Relaxed structures from a DFT study of the fcc Cu(111) / 3 S atoms per nm² / fcc Cu(111) junction

They can include metastable forms and reference structures, such as a clean host or a free molecule. Learned potentials proposed many of the starting structures, and made any amorphous part.

The stack (Cu118S2), relaxed in r2SCAN under constraints:
120
Lattice="8.7585 0 0 -4.3793 7.5851 0 0 0 32" pbc="T T F"
Cu 2.92 0 6.5
Cu 7.299 0 6.5
Cu 0.73 1.264 6.5
Cu 5.109 1.264 6.5
Cu -1.46 2.528 6.5
Cu 2.92 2.528 6.5
Cu 0.73 3.793 6.5
Cu 5.109 3.793 6.5
Cu -1.46 5.057 6.5
Cu 2.92 5.057 6.5
Cu -3.649 6.321 6.5
Cu 0.73 6.321 6.5
Cu 1.46 0 8.564
Cu 5.839 0 8.564
Cu -0.73 1.264 8.564
Cu 3.649 1.264 8.564
Cu 1.46 2.528 8.564
Cu 5.839 2.528 8.564
Cu -0.73 3.793 8.564
Cu 3.649 3.793 8.564
Cu -2.92 5.057 8.564
Cu 1.46 5.057 8.564
Cu -0.73 6.321 8.564
Cu 3.649 6.321 8.564
Cu 0.004 0.003 10.626
Cu 4.38 0.002 10.621
Cu 2.19 1.27 10.623
Cu 6.57 1.262 10.626
Cu 0.009 2.531 10.625
Cu 4.383 2.527 10.62
Cu -2.181 3.789 10.606
Cu 2.195 3.798 10.62
Cu 0.008 5.058 10.62
Cu 4.382 5.063 10.62
Cu -2.187 6.328 10.619
Cu 2.192 6.328 10.624
Cu 5.098 3.772 12.643
Cu -1.422 5.065 12.641
Cu 2.932 0.028 12.682
Cu 7.304 0.004 12.701
Cu 0.737 1.271 12.702
Cu 5.116 1.267 12.694
Cu -1.442 2.515 12.672
Cu 2.922 2.543 12.69
Cu 0.739 3.798 12.693
Cu 2.902 5.068 12.68
Cu -3.656 6.348 12.689
Cu 0.731 6.334 12.691
S -2.842 4.948 14.542
Cu 5.827 0.03 14.78
Cu 1.454 0.051 14.771
Cu -0.744 1.296 14.77
Cu 3.631 1.284 14.776
Cu 5.82 2.523 14.779
Cu 1.449 2.556 14.778
Cu -0.704 3.807 14.78
Cu 3.613 3.804 14.776
Cu 1.459 5.085 14.776
Cu -0.713 6.361 14.777
Cu 3.615 6.356 14.778
Cu 2.919 0.057 16.874
Cu 7.236 0.055 16.872
Cu 0.712 1.337 16.872
Cu 5.083 1.305 16.873
Cu -1.482 2.566 16.882
Cu 2.901 2.577 16.875
Cu 0.705 3.832 16.872
Cu 5.078 3.811 16.881
Cu -1.462 5.091 16.874
Cu 2.866 5.086 16.874
Cu 0.694 6.361 16.875
S 4.995 6.492 17.107
Cu 5.795 2.59 18.949
Cu 1.435 0.088 19.007
Cu 5.794 0.062 18.958
Cu 3.611 1.318 18.961
Cu 7.975 1.346 18.979
Cu 1.417 2.593 18.957
Cu 3.6 3.833 18.969
Cu -0.772 3.857 18.95
Cu 1.422 5.111 18.96
Cu 5.81 5.097 18.964
Cu -0.749 6.378 18.971
Cu 3.576 6.381 19.01
Cu 4.338 0.062 21.031
Cu 8.714 0.071 21.045
Cu 2.15 1.333 21.031
Cu 6.523 1.329 21.026
Cu -0.038 2.598 21.025
Cu 4.342 2.59 21.028
Cu 2.152 3.858 21.03
Cu 6.529 3.856 21.025
Cu -0.038 5.117 21.027
Cu 4.341 5.117 21.032
Cu -2.228 6.382 21.031
Cu 2.146 6.387 21.031
Cu 2.884 0.067 23.087
Cu 7.263 0.067 23.087
Cu 0.694 1.332 23.087
Cu 5.074 1.332 23.087
Cu -1.495 2.596 23.087
Cu 2.884 2.596 23.087
Cu 0.694 3.86 23.087
Cu 5.074 3.86 23.087
Cu -1.495 5.124 23.087
Cu 2.884 5.124 23.087
Cu -3.685 6.388 23.087
Cu 0.694 6.388 23.087
Cu 1.424 0.067 25.151
Cu 5.803 0.067 25.151
Cu -0.765 1.332 25.151
Cu 3.614 1.332 25.151
Cu 1.424 2.596 25.151
Cu 5.803 2.596 25.151
Cu -0.765 3.86 25.151
Cu 3.614 3.86 25.151
Cu -2.955 5.124 25.151
Cu 1.424 5.124 25.151
Cu -0.765 6.388 25.151
Cu 3.614 6.388 25.151

The stack (Cu118S2), relaxed in r2SCAN under constraints:
120
Lattice="8.7585 0 0 -4.3793 7.5851 0 0 0 32" pbc="T T F"
Cu 2.92 0 6.5
Cu 7.299 0 6.5
Cu 0.73 1.264 6.5
Cu 5.109 1.264 6.5
Cu -1.46 2.528 6.5
Cu 2.92 2.528 6.5
Cu 0.73 3.793 6.5
Cu 5.109 3.793 6.5
Cu -1.46 5.057 6.5
Cu 2.92 5.057 6.5
Cu -3.649 6.321 6.5
Cu 0.73 6.321 6.5
Cu 1.46 0 8.564
Cu 5.839 0 8.564
Cu -0.73 1.264 8.564
Cu 3.649 1.264 8.564
Cu 1.46 2.528 8.564
Cu 5.839 2.528 8.564
Cu -0.73 3.793 8.564
Cu 3.649 3.793 8.564
Cu -2.92 5.057 8.564
Cu 1.46 5.057 8.564
Cu -0.73 6.321 8.564
Cu 3.649 6.321 8.564
Cu 0.004 0 10.625
Cu 4.38 0 10.625
Cu 2.193 1.262 10.622
Cu 6.571 1.264 10.623
Cu 0.005 2.529 10.623
Cu 4.383 2.53 10.623
Cu -2.185 3.793 10.619
Cu 2.194 3.792 10.619
Cu 0.004 5.056 10.623
Cu 4.384 5.057 10.623
Cu -2.187 6.323 10.622
Cu 2.191 6.321 10.623
Cu 2.924 0 12.699
Cu 7.299 0 12.689
Cu 0.735 1.263 12.692
Cu 5.119 1.265 12.687
Cu -1.451 2.524 12.686
Cu 2.931 2.535 12.685
Cu 0.744 3.792 12.684
Cu 5.124 3.793 12.684
Cu -1.448 5.051 12.685
Cu 2.929 5.061 12.686
Cu -3.644 6.322 12.692
Cu 0.74 6.32 12.687
Cu 3.672 1.27 14.737
Cu 1.462 2.537 14.729
Cu -0.707 3.767 14.746
Cu 3.672 3.818 14.746
Cu 5.841 5.048 14.729
Cu -0.707 6.316 14.737
Cu 1.449 0 14.753
Cu 5.828 0 14.764
Cu 8.016 1.254 14.762
Cu 5.846 2.527 14.752
Cu 1.467 5.059 14.752
Cu 3.637 6.331 14.762
S 2.254 1.554 16.838
S -2.125 6.031 16.836
Cu 4.41 0 16.858
Cu 8.722 0 16.86
Cu 6.568 1.258 16.857
Cu -0.016 2.525 16.857
Cu 4.415 2.54 16.856
Cu 6.577 3.719 16.856
Cu 2.198 3.866 16.856
Cu 0.036 5.046 16.856
Cu 4.363 5.06 16.856
Cu 2.189 6.327 16.857
Cu 1.447 0.001 18.976
Cu 5.828 0 18.953
Cu 3.665 1.269 18.977
Cu 8.016 1.256 18.956
Cu 1.458 2.534 18.981
Cu 5.842 2.525 18.962
Cu -0.714 3.77 18.969
Cu 3.665 3.816 18.969
Cu 1.463 5.062 18.962
Cu 5.838 5.053 18.981
Cu -0.715 6.317 18.977
Cu 3.636 6.33 18.956
Cu 0.001 0.001 21.022
Cu 4.38 0.001 21.023
Cu 2.197 1.264 21.023
Cu 6.57 1.262 21.031
Cu 0.005 2.522 21.03
Cu 4.383 2.533 21.028
Cu -2.183 3.793 21.025
Cu 2.196 3.794 21.025
Cu 0.004 5.054 21.028
Cu 4.384 5.065 21.03
Cu -2.182 6.323 21.023
Cu 2.191 6.325 21.031
Cu 2.933 0.001 23.083
Cu 7.312 0.001 23.083
Cu 0.743 1.265 23.083
Cu 5.123 1.265 23.083
Cu -1.446 2.529 23.083
Cu 2.933 2.529 23.083
Cu 0.743 3.793 23.083
Cu 5.123 3.793 23.083
Cu -1.446 5.058 23.083
Cu 2.933 5.058 23.083
Cu -3.636 6.322 23.083
Cu 0.743 6.322 23.083
Cu 1.473 0.001 25.148
Cu 5.852 0.001 25.148
Cu -0.716 1.265 25.148
Cu 3.663 1.265 25.148
Cu 1.473 2.529 25.148
Cu 5.852 2.529 25.148
Cu -0.716 3.793 25.148
Cu 3.663 3.793 25.148
Cu -2.906 5.058 25.148
Cu 1.473 5.058 25.148
Cu -0.716 6.322 25.148
Cu 3.663 6.322 25.148

The stack (Cu118S2), relaxed in r2SCAN under constraints:
120
Lattice="8.7585 0 0 -4.3793 7.5851 0 0 0 32" pbc="T T F"
Cu 2.92 0 6.5
Cu 7.299 0 6.5
Cu 0.73 1.264 6.5
Cu 5.109 1.264 6.5
Cu -1.46 2.528 6.5
Cu 2.92 2.528 6.5
Cu 0.73 3.793 6.5
Cu 5.109 3.793 6.5
Cu -1.46 5.057 6.5
Cu 2.92 5.057 6.5
Cu -3.649 6.321 6.5
Cu 0.73 6.321 6.5
Cu 1.46 0 8.564
Cu 5.839 0 8.564
Cu -0.73 1.264 8.564
Cu 3.649 1.264 8.564
Cu 1.46 2.528 8.564
Cu 5.839 2.528 8.564
Cu -0.73 3.793 8.564
Cu 3.649 3.793 8.564
Cu -2.92 5.057 8.564
Cu 1.46 5.057 8.564
Cu -0.73 6.321 8.564
Cu 3.649 6.321 8.564
Cu 0.005 0 10.616
Cu 2.196 1.265 10.621
Cu 6.574 1.262 10.619
Cu 0.009 2.529 10.622
Cu 4.387 2.524 10.618
Cu -2.183 3.79 10.626
Cu 2.199 3.791 10.615
Cu 0.008 5.054 10.628
Cu 4.388 5.058 10.622
Cu -2.183 6.32 10.627
Cu 2.199 6.318 10.621
Cu 0.005 7.579 10.615
Cu 2.928 0.003 12.691
Cu 0.738 1.268 12.691
Cu 5.12 1.259 12.675
Cu -1.441 2.516 12.669
Cu 2.93 2.526 12.687
Cu 0.756 3.792 12.686
Cu 5.106 3.79 12.671
Cu -1.444 5.065 12.677
Cu 2.939 5.053 12.69
Cu -3.643 6.33 12.688
Cu 0.749 6.319 12.691
Cu 2.932 7.583 12.689
Cu 6.616 1.223 14.732
Cu 4.333 2.531 14.734
Cu 0.008 7.58 14.74
Cu 2.17 1.262 14.772
Cu 0.028 2.526 14.787
Cu 2.201 3.791 14.784
S -2.087 3.91 14.835
Cu 0.053 5.083 14.791
Cu 4.381 5.062 14.787
Cu 2.216 6.296 14.773
Cu -2.175 6.367 14.788
Cu -4.369 7.581 14.785
S 5.158 1.326 16.666
Cu 2.921 0.015 16.88
Cu 7.337 0.017 16.879
Cu 0.755 1.289 16.879
Cu -1.395 2.551 16.915
Cu 2.921 2.559 16.879
Cu 0.773 3.817 16.889
Cu 5.103 3.845 16.912
Cu -1.43 5.097 16.918
Cu 2.942 5.086 16.877
Cu 0.753 6.326 16.881
Cu -3.642 6.36 16.886
Cu 1.484 0.025 18.957
Cu 5.86 0.015 18.983
Cu -0.698 1.286 18.973
Cu 3.65 1.289 18.987
Cu 1.484 2.554 18.957
Cu 5.861 2.564 18.986
Cu -0.709 3.812 18.966
Cu 3.653 3.827 18.969
Cu -2.911 5.08 18.962
Cu 1.473 5.091 18.958
Cu -0.717 6.339 18.971
Cu 3.661 6.354 18.957
Cu 0.027 0.025 21.027
Cu 4.4 0.026 21.026
Cu 2.205 1.29 21.035
Cu 6.591 1.291 21.028
Cu 0.028 2.555 21.031
Cu 4.4 2.556 21.028
Cu -2.164 3.824 21.037
Cu 2.208 3.822 21.026
Cu 0.021 5.08 21.031
Cu 4.399 5.087 21.029
Cu -2.171 6.345 21.03
Cu 2.213 6.343 21.035
Cu 2.948 0.026 23.087
Cu 7.328 0.026 23.087
Cu 0.759 1.29 23.087
Cu 5.138 1.29 23.087
Cu -1.431 2.555 23.087
Cu 2.948 2.555 23.087
Cu 0.759 3.819 23.087
Cu 5.138 3.819 23.087
Cu -1.431 5.083 23.087
Cu 2.948 5.083 23.087
Cu -3.621 6.347 23.087
Cu 0.759 6.347 23.087
Cu 1.489 0.026 25.152
Cu 5.868 0.026 25.152
Cu -0.701 1.29 25.152
Cu 3.678 1.29 25.152
Cu 1.489 2.555 25.152
Cu 5.868 2.555 25.152
Cu -0.701 3.819 25.152
Cu 3.678 3.819 25.152
Cu -2.891 5.083 25.152
Cu 1.489 5.083 25.152
Cu -0.701 6.347 25.152
Cu 3.678 6.347 25.152

The stack (Cu118S2), relaxed in r2SCAN under constraints:
120
Lattice="8.7585 0 0 -4.3793 7.5851 0 0 0 32" pbc="T T F"
Cu 2.92 0 6.5
Cu 7.299 0 6.5
Cu 0.73 1.264 6.5
Cu 5.109 1.264 6.5
Cu -1.46 2.528 6.5
Cu 2.92 2.528 6.5
Cu 0.73 3.793 6.5
Cu 5.109 3.793 6.5
Cu -1.46 5.057 6.5
Cu 2.92 5.057 6.5
Cu -3.649 6.321 6.5
Cu 0.73 6.321 6.5
Cu 1.46 0 8.564
Cu 5.839 0 8.564
Cu -0.73 1.264 8.564
Cu 3.649 1.264 8.564
Cu 1.46 2.528 8.564
Cu 5.839 2.528 8.564
Cu -0.73 3.793 8.564
Cu 3.649 3.793 8.564
Cu -2.92 5.057 8.564
Cu 1.46 5.057 8.564
Cu -0.73 6.321 8.564
Cu 3.649 6.321 8.564
Cu 0.006 0.004 10.617
Cu 4.39 0.003 10.621
Cu 2.197 1.267 10.62
Cu 6.578 1.261 10.623
Cu 0.01 2.526 10.625
Cu 4.383 2.524 10.615
Cu -2.182 3.792 10.624
Cu 2.191 3.793 10.621
Cu 0.014 5.057 10.617
Cu 4.386 5.056 10.624
Cu -2.181 6.321 10.625
Cu 2.192 6.323 10.625
Cu 2.935 0.009 12.68
Cu 0.745 1.256 12.694
Cu 5.129 1.268 12.69
Cu -1.435 2.521 12.683
Cu 2.928 2.536 12.686
Cu 0.734 3.794 12.694
Cu 5.116 3.783 12.666
Cu -1.432 5.058 12.665
Cu 2.916 5.062 12.678
Cu -3.641 6.332 12.669
Cu 0.734 6.323 12.694
Cu 2.937 7.578 12.695
Cu 3.648 1.251 14.734
Cu 5.873 2.503 14.74
Cu 3.613 3.798 14.737
Cu 1.465 0.022 14.77
Cu -0.723 1.262 14.774
Cu 1.445 2.532 14.762
Cu -0.703 3.789 14.773
Cu 1.463 5.059 14.772
Cu -0.703 6.333 14.771
Cu 3.64 6.331 14.772
Cu 1.481 7.574 14.765
S 5.818 5.021 14.986
S 4.305 2.437 16.816
Cu 0.003 0.053 16.879
Cu 2.165 1.265 16.86
Cu 6.595 1.286 16.865
Cu 0.017 2.558 16.868
Cu -2.115 3.818 16.918
Cu 2.191 3.823 16.864
Cu 0.048 5.087 16.879
Cu 4.361 5.126 16.92
Cu -2.169 6.354 16.911
Cu 2.208 6.353 16.867
Cu 0.014 7.567 16.864
Cu 1.469 0.031 18.96
Cu 5.861 0.019 18.963
Cu -0.721 1.296 18.961
Cu 3.663 1.285 18.974
Cu 1.462 2.557 18.965
Cu 5.871 2.56 18.981
Cu -0.712 3.823 18.965
Cu 3.66 3.833 18.983
Cu -2.901 5.09 18.977
Cu 1.48 5.082 18.96
Cu -0.71 6.346 18.961
Cu 3.665 6.351 18.963
Cu 0.02 0.031 21.031
Cu 4.402 0.029 21.025
Cu 2.211 1.296 21.024
Cu 6.589 1.291 21.03
Cu 0.019 2.559 21.037
Cu 4.402 2.559 21.026
Cu -2.168 3.826 21.034
Cu 2.209 3.82 21.03
Cu 0.023 5.085 21.031
Cu 4.404 5.088 21.033
Cu 2.213 6.35 21.036
Cu -2.166 6.356 21.037
Cu 2.949 0.029 23.087
Cu 7.328 0.029 23.087
Cu 0.759 1.293 23.087
Cu 5.139 1.293 23.087
Cu -1.43 2.557 23.087
Cu 2.949 2.557 23.087
Cu 0.759 3.822 23.087
Cu 5.139 3.822 23.087
Cu -1.43 5.086 23.087
Cu 2.949 5.086 23.087
Cu -3.62 6.35 23.087
Cu 0.759 6.35 23.087
Cu 1.489 0.029 25.152
Cu 5.868 0.029 25.152
Cu -0.701 1.293 25.152
Cu 3.679 1.293 25.152
Cu 1.489 2.557 25.152
Cu 5.868 2.557 25.152
Cu -0.701 3.822 25.152
Cu 3.679 3.822 25.152
Cu -2.89 5.086 25.152
Cu 1.489 5.086 25.152
Cu -0.701 6.35 25.152
Cu 3.679 6.35 25.152

The stack (Cu118S2), relaxed in r2SCAN under constraints:
120
Lattice="8.7585 0 0 -4.3793 7.5851 0 0 0 32" pbc="T T F"
Cu 2.92 0 6.5
Cu 7.299 0 6.5
Cu 0.73 1.264 6.5
Cu 5.109 1.264 6.5
Cu -1.46 2.528 6.5
Cu 2.92 2.528 6.5
Cu 0.73 3.793 6.5
Cu 5.109 3.793 6.5
Cu -1.46 5.057 6.5
Cu 2.92 5.057 6.5
Cu -3.649 6.321 6.5
Cu 0.73 6.321 6.5
Cu 1.46 0 8.564
Cu 5.839 0 8.564
Cu -0.73 1.264 8.564
Cu 3.649 1.264 8.564
Cu 1.46 2.528 8.564
Cu 5.839 2.528 8.564
Cu -0.73 3.793 8.564
Cu 3.649 3.793 8.564
Cu -2.92 5.057 8.564
Cu 1.46 5.057 8.564
Cu -0.73 6.321 8.564
Cu 3.649 6.321 8.564
Cu 4.377 0.004 10.62
Cu 2.19 1.268 10.616
Cu 6.569 1.261 10.616
Cu -0.002 2.525 10.62
Cu 4.383 2.532 10.623
Cu -2.187 3.791 10.626
Cu 2.195 3.793 10.617
Cu -0.001 5.057 10.615
Cu 4.389 5.057 10.616
Cu -2.187 6.323 10.626
Cu 2.195 6.321 10.617
Cu -4.375 7.582 10.623
Cu 0.742 3.769 12.648
Cu 0.742 6.346 12.648
Cu 2.908 0.019 12.683
Cu 7.302 0 12.697
Cu 0.726 1.264 12.691
Cu 5.105 1.265 12.691
Cu 2.923 2.529 12.697
Cu 7.287 2.511 12.683
Cu 5.11 3.793 12.699
Cu -1.481 5.057 12.682
Cu 2.94 5.057 12.67
Cu -3.648 6.322 12.699
S 0.115 5.058 14.556
Cu 4.36 0.031 14.776
Cu 8.732 0.001 14.787
Cu 2.17 1.255 14.784
Cu 6.549 1.275 14.784
Cu -0.019 2.499 14.775
Cu 4.353 2.529 14.787
Cu 2.189 3.771 14.793
Cu 6.522 3.778 14.772
Cu 4.343 5.058 14.768
Cu -2.237 6.337 14.773
Cu 2.189 6.345 14.793
Cu 2.875 0.023 16.873
Cu 7.258 0.003 16.876
Cu 0.686 1.277 16.874
Cu 5.065 1.254 16.874
Cu 2.878 2.528 16.876
Cu 7.254 2.508 16.873
Cu 0.709 3.78 16.885
Cu 5.034 3.768 16.868
Cu 2.886 5.058 16.889
Cu 0.709 6.336 16.885
Cu 5.034 6.347 16.868
S -1.667 5.055 17.099
Cu 1.387 0.028 18.969
Cu 3.58 1.266 18.954
Cu 7.96 1.265 18.954
Cu 1.398 2.536 18.955
Cu 5.766 2.502 18.969
Cu -0.776 3.773 18.985
Cu 3.59 3.786 18.964
Cu 1.421 5.058 18.964
Cu 5.745 5.058 19.006
Cu -0.776 6.343 18.984
Cu 3.591 6.33 18.964
Cu 1.398 7.58 18.955
Cu 4.315 0.005 21.026
Cu 8.694 0.002 21.03
Cu 2.126 1.27 21.027
Cu 6.506 1.261 21.027
Cu -0.064 2.527 21.026
Cu 4.314 2.529 21.03
Cu 2.125 3.793 21.029
Cu 6.502 3.789 21.036
Cu -0.062 5.058 21.031
Cu 4.311 5.058 21.028
Cu -2.256 6.328 21.036
Cu 2.125 6.323 21.029
Cu 2.857 0.002 23.086
Cu 7.236 0.002 23.086
Cu 0.667 1.266 23.086
Cu 5.046 1.266 23.086
Cu 2.857 2.53 23.086
Cu 7.236 2.53 23.086
Cu 0.667 3.794 23.086
Cu 5.046 3.794 23.086
Cu -1.522 5.059 23.086
Cu 2.857 5.059 23.086
Cu 0.667 6.323 23.086
Cu 5.046 6.323 23.086
Cu 1.397 0.002 25.15
Cu 5.776 0.002 25.15
Cu 3.587 1.266 25.15
Cu 7.966 1.266 25.15
Cu 1.397 2.53 25.15
Cu 5.776 2.53 25.15
Cu -0.793 3.794 25.15
Cu 3.587 3.794 25.15
Cu 1.397 5.059 25.15
Cu 5.776 5.059 25.15
Cu -0.793 6.323 25.15
Cu 3.587 6.323 25.15

The stack (Cu117S2), relaxed in r2SCAN under constraints:
119
Lattice="8.7585 0 0 -4.3793 7.5851 0 0 0 32" pbc="T T F"
Cu 2.92 0 6.5
Cu 7.299 0 6.5
Cu 0.73 1.264 6.5
Cu 5.109 1.264 6.5
Cu -1.46 2.528 6.5
Cu 2.92 2.528 6.5
Cu 0.73 3.793 6.5
Cu 5.109 3.793 6.5
Cu -1.46 5.057 6.5
Cu 2.92 5.057 6.5
Cu -3.649 6.321 6.5
Cu 0.73 6.321 6.5
Cu 1.46 0 8.564
Cu 5.839 0 8.564
Cu -0.73 1.264 8.564
Cu 3.649 1.264 8.564
Cu 1.46 2.528 8.564
Cu 5.839 2.528 8.564
Cu -0.73 3.793 8.564
Cu 3.649 3.793 8.564
Cu -2.92 5.057 8.564
Cu 1.46 5.057 8.564
Cu -0.73 6.321 8.564
Cu 3.649 6.321 8.564
Cu 4.39 0.002 10.618
Cu 2.197 1.27 10.622
Cu 6.574 1.259 10.616
Cu 0.01 2.525 10.614
Cu 4.387 2.53 10.615
Cu -2.177 3.79 10.623
Cu 2.198 3.796 10.622
Cu 0.01 5.054 10.619
Cu 4.389 5.062 10.626
Cu -2.184 6.325 10.628
Cu 2.189 6.324 10.617
Cu -4.368 7.581 10.634
Cu 2.936 0.026 12.679
Cu 0.761 1.251 12.697
Cu 5.121 1.272 12.687
Cu -1.435 2.502 12.674
Cu 2.931 2.535 12.687
Cu 0.737 3.787 12.682
Cu 5.112 3.779 12.661
Cu -1.433 5.058 12.66
Cu 2.915 5.065 12.677
Cu -3.626 6.34 12.712
Cu 0.726 6.325 12.687
Cu 2.932 7.577 12.683
Cu 5.805 0.015 14.747
Cu -0.719 1.27 14.719
Cu 3.631 1.272 14.746
Cu 1.47 2.538 14.732
Cu 3.624 6.328 14.746
Cu 5.846 2.537 14.758
Cu -0.694 3.781 14.755
Cu 3.621 3.788 14.756
S -2.842 5.14 14.759
Cu 1.454 5.078 14.757
Cu -0.749 6.355 14.753
S 0.091 0.091 16.611
Cu 2.187 1.253 16.797
Cu 6.542 1.277 16.834
Cu 4.35 2.498 16.834
Cu -0.004 2.561 16.829
Cu 2.185 3.785 16.825
Cu 0.002 5.058 16.844
Cu -2.184 6.328 16.846
Cu 2.166 6.311 16.837
Cu -0.006 7.579 16.828
Cu 6.561 3.779 16.866
Cu 4.346 5.022 16.862
Cu 0.72 1.268 18.924
Cu 5.108 1.26 18.907
Cu 2.901 2.511 18.901
Cu 7.282 2.537 18.923
Cu 0.716 3.785 18.907
Cu 5.089 3.79 18.906
Cu 2.898 5.043 18.915
Cu -1.469 5.062 18.909
Cu 0.731 6.321 18.907
Cu 5.103 6.3 18.927
Cu -1.457 7.58 18.909
Cu 2.905 7.581 18.913
Cu 3.648 1.259 20.967
Cu 8.022 1.26 20.969
Cu 1.455 2.526 20.974
Cu 5.83 2.528 20.976
Cu -0.734 3.793 20.976
Cu 3.643 3.783 20.973
Cu 5.837 5.048 20.98
Cu 1.453 5.05 20.973
Cu -0.727 6.317 20.973
Cu 3.644 6.316 20.969
Cu -2.923 7.58 20.967
Cu 1.455 7.582 20.975
Cu 2.193 1.259 23.03
Cu 6.572 1.259 23.03
Cu 0.003 2.524 23.03
Cu 4.382 2.524 23.03
Cu -2.187 3.788 23.03
Cu 2.193 3.788 23.03
Cu 0.003 5.052 23.03
Cu 4.382 5.052 23.03
Cu -2.187 6.316 23.03
Cu 2.193 6.316 23.03
Cu -4.376 7.58 23.03
Cu 0.003 7.58 23.03
Cu 0.733 1.259 25.094
Cu 5.112 1.259 25.094
Cu -1.457 2.524 25.094
Cu 2.922 2.524 25.094
Cu 0.733 3.788 25.094
Cu 5.112 3.788 25.094
Cu -1.457 5.052 25.094
Cu 2.922 5.052 25.094
Cu -3.646 6.316 25.094
Cu 0.733 6.316 25.094
Cu -1.457 7.58 25.094
Cu 2.922 7.58 25.094

The stack (Cu116S2), relaxed in r2SCAN under constraints:
118
Lattice="8.7585 0 0 -4.3793 7.5851 0 0 0 32" pbc="T T F"
Cu 2.92 0 6.5
Cu 7.299 0 6.5
Cu 0.73 1.264 6.5
Cu 5.109 1.264 6.5
Cu -1.46 2.528 6.5
Cu 2.92 2.528 6.5
Cu 0.73 3.793 6.5
Cu 5.109 3.793 6.5
Cu -1.46 5.057 6.5
Cu 2.92 5.057 6.5
Cu -3.649 6.321 6.5
Cu 0.73 6.321 6.5
Cu 1.46 0 8.564
Cu 5.839 0 8.564
Cu -0.73 1.264 8.564
Cu 3.649 1.264 8.564
Cu 1.46 2.528 8.564
Cu 5.839 2.528 8.564
Cu -0.73 3.793 8.564
Cu 3.649 3.793 8.564
Cu -2.92 5.057 8.564
Cu 1.46 5.057 8.564
Cu -0.73 6.321 8.564
Cu 3.649 6.321 8.564
Cu 4.38 0.001 10.61
Cu 2.192 1.273 10.617
Cu 6.573 1.259 10.61
Cu 0.011 2.526 10.611
Cu 4.386 2.531 10.609
Cu -2.178 3.782 10.621
Cu 2.194 3.797 10.611
Cu 0.002 5.057 10.609
Cu 4.388 5.067 10.631
Cu -2.195 6.323 10.631
Cu 2.187 6.327 10.616
Cu -4.37 7.576 10.655
Cu 5.111 3.785 12.648
Cu -1.44 5.059 12.647
Cu 2.919 0.026 12.668
Cu 0.757 1.251 12.7
Cu 5.113 1.272 12.667
Cu -1.427 2.484 12.676
Cu 2.926 2.548 12.671
Cu 0.733 3.799 12.668
Cu 2.909 5.08 12.665
Cu 0.723 6.331 12.672
Cu 2.928 7.563 12.697
Cu -3.65 6.339 12.77
Cu 5.805 0.025 14.708
Cu -0.698 1.214 14.73
Cu 3.604 1.284 14.719
Cu 5.841 2.524 14.729
Cu 1.46 2.572 14.709
Cu -0.724 3.792 14.73
Cu 3.63 3.839 14.715
S -2.933 5.079 14.743
Cu 1.468 5.107 14.717
Cu -0.754 6.362 14.718
S 8.731 0.041 16.676
Cu 2.161 1.268 16.749
Cu 2.195 6.349 16.749
Cu 4.362 0.018 16.777
Cu 6.523 1.303 16.788
Cu 4.334 2.533 16.792
Cu -0.012 2.585 16.788
Cu 2.182 3.815 16.774
Cu 6.56 3.806 16.825
Cu 0.017 5.096 16.791
Cu 4.351 5.081 16.774
Cu -2.194 6.351 16.774
Cu 2.919 0.015 18.848
Cu 0.709 1.282 18.848
Cu 2.885 2.53 18.849
Cu 5.077 3.814 18.85
Cu 2.896 5.061 18.845
Cu 0.734 6.345 18.849
Cu 7.282 0.021 18.851
Cu 5.097 1.286 18.857
Cu 7.271 2.567 18.873
Cu 0.708 3.808 18.856
Cu -1.47 5.089 18.851
Cu 5.104 6.319 18.866
Cu 1.447 0.016 20.905
Cu 5.831 0.019 20.91
Cu 3.637 1.28 20.91
Cu 8.013 1.283 20.909
Cu 1.44 2.541 20.91
Cu 5.82 2.549 20.92
Cu -0.744 3.816 20.92
Cu 3.631 3.804 20.913
Cu 1.447 5.073 20.91
Cu 5.827 5.072 20.917
Cu -0.735 6.339 20.913
Cu 3.635 6.336 20.906
Cu -0.009 0.017 22.968
Cu 4.37 0.017 22.968
Cu 2.181 1.281 22.968
Cu 6.56 1.281 22.968
Cu -0.009 2.545 22.968
Cu 4.37 2.545 22.968
Cu -2.199 3.809 22.968
Cu 2.181 3.809 22.968
Cu -0.009 5.074 22.968
Cu 4.37 5.074 22.968
Cu -2.199 6.338 22.968
Cu 2.181 6.338 22.968
Cu 2.91 0.017 25.032
Cu 7.29 0.017 25.032
Cu 0.721 1.281 25.032
Cu 5.1 1.281 25.032
Cu -1.469 2.545 25.032
Cu 2.91 2.545 25.032
Cu 0.721 3.809 25.032
Cu 5.1 3.809 25.032
Cu -1.469 5.074 25.032
Cu 2.91 5.074 25.032
Cu -3.658 6.338 25.032
Cu 0.721 6.338 25.032
